Relaxed structures: Al0.8125Ga0.1875As/AlAs0.1875P0.8125 on GaAs(001)

Each layer is strained to the substrate's lattice, and an alloy is one quasirandom cell.

A superlattice of the two layers (Al43As29Ga5P19), relaxed in r2SCAN:
96
Lattice="7.9917 0 0 0 7.9917 0 0 0 33.0611" pbc="T T T"
Ga 4.007 4 0.704
Al 7.983 4.041 0.733
Al 0.002 7.946 0.726
Al 3.995 7.985 0.689
As 2.004 4.003 2.127
As 5.989 4.001 2.145
As 2.01 7.983 2.124
As 5.984 7.986 2.123
Al 2 1.997 3.535
Al 5.992 1.993 3.545
Al 2.009 5.993 3.547
Ga 5.982 5.996 3.557
As 0.002 1.997 4.955
As 3.994 1.992 4.959
As 0.005 5.995 4.961
As 3.992 6 4.98
Al 0 0.001 6.379
Al 3.997 0.005 6.391
Ga 3.997 3.993 6.382
Al 7.991 3.994 6.374
As 1.997 0 7.801
As 5.996 0.002 7.802
As 1.993 3.995 7.8
As 5.999 3.995 7.801
Al 1.998 1.998 9.218
Al 5.994 1.999 9.219
Al 1.999 5.993 9.216
Al 5.993 5.993 9.217
As 0.001 1.998 10.634
As 3.995 1.993 10.636
As 0.002 5.995 10.633
As 3.995 5.999 10.634
Al 0.006 3.997 12.046
Al 0.001 0 12.055
Ga 3.993 3.997 12.053
Al 3.995 7.991 12.062
As 1.995 0.003 13.476
As 5.996 0.006 13.474
As 1.993 3.994 13.478
As 6 3.99 13.457
Al 1.998 1.997 14.9
Al 5.993 2.007 14.89
Al 1.994 5.996 14.888
Ga 5.997 5.983 14.877
As 4.002 2.007 16.311
As 7.985 2.009 16.313
As 3.999 5.987 16.291
As 7.988 5.986 16.311
Al 7.946 0.001 17.714
Al 3.997 4.008 17.73
Al 7.991 3.997 17.747
Al 4.041 7.982 17.699
P 2.007 4.007 19.068
P 5.985 4.005 19.053
As 2.006 7.981 19.068
P 5.985 7.983 19.074
Al 2.043 2.04 20.413
Al 5.951 2.011 20.367
Al 5.989 5.981 20.404
Al 2.002 5.953 20.451
As 7.978 2.012 21.747
P 7.976 5.977 21.747
P 4.012 2.013 21.753
P 4.011 5.979 21.752
Al 4.006 3.999 23.098
Al 7.983 4.036 23.13
Al 7.948 7.949 23.085
Al 4.038 7.989 23.053
P 2.005 4.003 24.432
P 5.987 4.002 24.433
As 2.004 7.986 24.432
P 5.986 7.985 24.434
Al 5.994 2.007 25.747
Al 1.997 2.04 25.791
Al 2.003 5.952 25.8
Al 5.988 5.984 25.756
P 4.011 2.013 27.089
P 7.976 2.013 27.091
P 4.011 5.978 27.09
P 7.976 5.979 27.093
Al 7.949 0.001 28.391
Al 4.009 4.002 28.426
Al 7.978 3.995 28.436
Al 4.037 7.986 28.378
P 2.004 4.003 29.741
As 2.005 7.985 29.745
P 5.985 7.985 29.747
P 5.986 4.002 29.761
Al 2.041 2.043 31.088
Al 5.95 1.998 31.058
Al 2 5.949 31.12
Al 5.99 5.992 31.091
P 4.003 2.004 32.432
As 7.982 2.003 32.434
P 4.002 5.986 32.426
P 7.984 5.987 32.426
